Relaxed surfaces of BiNb9 (P4/nmm)

Miller indices refer to the conventional cell with roughly a = 3.3 Å, c = 34.1 Å. A slab's termination, or an adsorbate's site, needn't be the most stable one. Unless it was free, the lattice is the bulk crystal's, which may come from another functional.

A (001) slab (2 Bi and 18 Nb atoms), relaxed in r2SCAN:
20
Lattice="3.3497 0 0 0 3.3497 0 0 0 45.9823" pbc="T T F"
Bi 2.512 2.512 7.412
Nb 0.837 0.837 9.311
Nb 2.512 2.512 10.797
Nb 0.837 0.837 12.398
Nb 2.512 2.512 14.067
Nb 0.837 0.837 15.663
Nb 2.512 2.512 17.299
Nb 0.837 0.837 18.931
Nb 2.512 2.512 20.551
Nb 0.837 0.837 22.18
Nb 2.512 2.512 23.803
Nb 0.837 0.837 25.431
Nb 2.512 2.512 27.051
Nb 0.837 0.837 28.683
Nb 2.512 2.512 30.32
Nb 0.837 0.837 31.915
Nb 2.512 2.512 33.584
Nb 0.837 0.837 35.185
Nb 2.512 2.512 36.672
Bi 0.837 0.837 38.571
